Relaxed structures from a DFT study of the gas-phase ligand exchange SiCl4 + AlI3 → SiCl3I + AlClI2

They can include metastable forms and fragments. Learned potentials proposed many of the starting structures.

The products' complex (1 Al, 4 Cl, 3 I and 1 Si atoms, singlet), relaxed in ωB97X-D3(BJ):
9
pbc="F F F"
Cl -3.476 0.838 1.162
Si -1.776 0.765 0.083
Cl 1.48 0.267 -1.883
Cl -0.555 2.273 0.574
Cl -2.198 0.757 -1.877
Al 1.893 -0.816 -0.135
I -0.713 -1.351 0.666
I 2.568 -3.163 -0.367
I 2.777 0.431 1.777
